Relaxed structures: I41/amd Sn(110) on P63/mmc Ti2GaC(0001)

5 cells of Sn(110) on 8 of Ti2GaC(0001), with [1-13] along [11-20]; the film is strained by +3.2% and −4.1% in the plane and +0.8% along its normal. The learned potential PET-MAD placed the film on the substrate, for up to three pairs of terminations. DFT then relaxed up to 6 Å on each side of the interface, with the rest of the substrate held and the rest of the film rigid, and the same atoms of each slab alone.

The interface (C16Ga16Sn30Ti32), relaxed in r2SCAN+rVV10:
94
Lattice="6.1288 0 0 0 10.6153 0 0 0 38.4" pbc="T T F"
Ga 0.001 1.769 7.332
Ga 3.066 1.769 7.332
Ga 1.534 4.423 7.332
Ga 4.598 4.423 7.332
Ga 0.001 7.076 7.332
Ga 3.066 7.076 7.332
Ga 1.534 9.73 7.332
Ga 4.598 9.73 7.332
Ti 1.53 0.885 9.457
Ti 4.595 0.885 9.457
Ti 3.062 3.539 9.457
Ti 6.127 3.539 9.457
Ti 1.53 6.193 9.457
Ti 4.595 6.193 9.457
Ti 3.062 8.846 9.457
Ti 6.127 8.846 9.457
C 3.062 -0.001 10.614
C 6.127 -0.001 10.614
C 1.53 2.653 10.614
C 4.594 2.653 10.614
C 3.062 5.307 10.614
C 6.127 5.307 10.614
C 1.53 7.961 10.614
C 4.594 7.961 10.614
Ti 3.062 1.769 11.754
Ti 6.126 1.769 11.754
Ti 1.53 4.423 11.754
Ti 4.594 4.423 11.754
Ti 3.062 7.077 11.754
Ti 6.126 7.077 11.754
Ti 1.53 9.731 11.754
Ti 4.594 9.731 11.754
Ga 1.532 0.885 13.913
Ga 4.597 0.885 13.913
Ga 0 3.538 13.913
Ga 3.064 3.538 13.913
Ga 1.532 6.192 13.913
Ga 4.597 6.192 13.913
Ga 0 8.846 13.913
Ga 3.064 8.846 13.913
Ti 3.07 1.758 16.077
Ti 6.119 1.754 16.085
Ti 1.534 4.426 16.062
Ti 4.602 4.424 16.069
Ti 0 7.093 16.11
Ti 3.077 7.093 16.105
Ti 1.533 9.724 16.108
Ti 4.599 9.722 16.12
C 1.526 2.652 17.171
C 4.598 2.66 17.218
C 0.007 5.302 17.203
C 3.075 5.305 17.218
C 3.078 0.009 17.253
C 1.539 7.969 17.268
C 4.605 7.96 17.287
C 6.115 10.61 17.271
Ti 1.533 0.886 18.326
Ti 0.015 3.545 18.341
Ti 3.045 3.528 18.316
Ti 1.548 6.183 18.329
Ti 4.589 0.914 18.398
Ti 4.612 6.156 18.364
Ti 0.01 8.853 18.428
Ti 3.07 8.867 18.414
Sn 1.545 2.456 20.596
Sn 3.062 6.999 20.621
Sn 4.471 3.524 20.732
Sn 0.14 6.073 20.777
Sn 4.567 9.8 20.832
Sn 1.594 10.023 20.806
Sn 4.882 1.442 22.808
Sn 0.201 8.324 22.851
Sn 1.259 3.867 23.026
Sn 3.647 5.591 22.992
Sn 0.518 0.256 24.942
Sn 2.889 2.204 24.863
Sn 1.667 6.672 25.004
Sn 4.073 8.673 24.978
Sn 5.362 4.451 25.054
Sn 3.772 0.305 27.027
Sn 0.095 2.428 27.027
Sn 2.546 4.551 27.027
Sn 4.998 6.675 27.027
Sn 1.321 8.797 27.027
Sn 1.925 1.354 29.207
Sn 4.377 3.477 29.207
Sn 0.7 5.6 29.207
Sn 3.151 7.723 29.207
Sn 5.603 9.846 29.207
Sn 5.005 1.358 31.188
Sn 1.327 3.481 31.188
Sn 3.779 5.604 31.188
Sn 0.102 7.728 31.188
Sn 2.553 9.851 31.188

The strained slab of I41/amd Sn(110) alone (Sn30), relaxed in r2SCAN+rVV10:
30
Lattice="6.1288 0 0 0 10.6153 0 0 0 24" pbc="T T F"
Sn 1.303 1.245 6.774
Sn 3.754 3.368 6.775
Sn 0.078 5.491 6.776
Sn 2.528 7.614 6.775
Sn 4.981 9.737 6.776
Sn 4.963 1.466 8.729
Sn 1.285 3.589 8.73
Sn 3.736 5.713 8.729
Sn 0.059 7.835 8.73
Sn 2.51 9.959 8.729
Sn 0.411 0.156 10.96
Sn 2.862 2.279 10.96
Sn 5.314 4.402 10.96
Sn 1.637 6.526 10.959
Sn 4.087 8.648 10.96
Sn 3.928 0.321 12.995
Sn 0.251 2.444 12.995
Sn 2.702 4.567 12.995
Sn 5.154 6.691 12.995
Sn 1.476 8.813 12.995
Sn 2.081 1.37 15.175
Sn 4.532 3.493 15.175
Sn 0.855 5.616 15.175
Sn 3.307 7.739 15.175
Sn 5.758 9.862 15.175
Sn 5.16 1.374 17.156
Sn 1.483 3.497 17.156
Sn 3.935 5.62 17.156
Sn 0.257 7.744 17.156
Sn 2.709 9.867 17.156
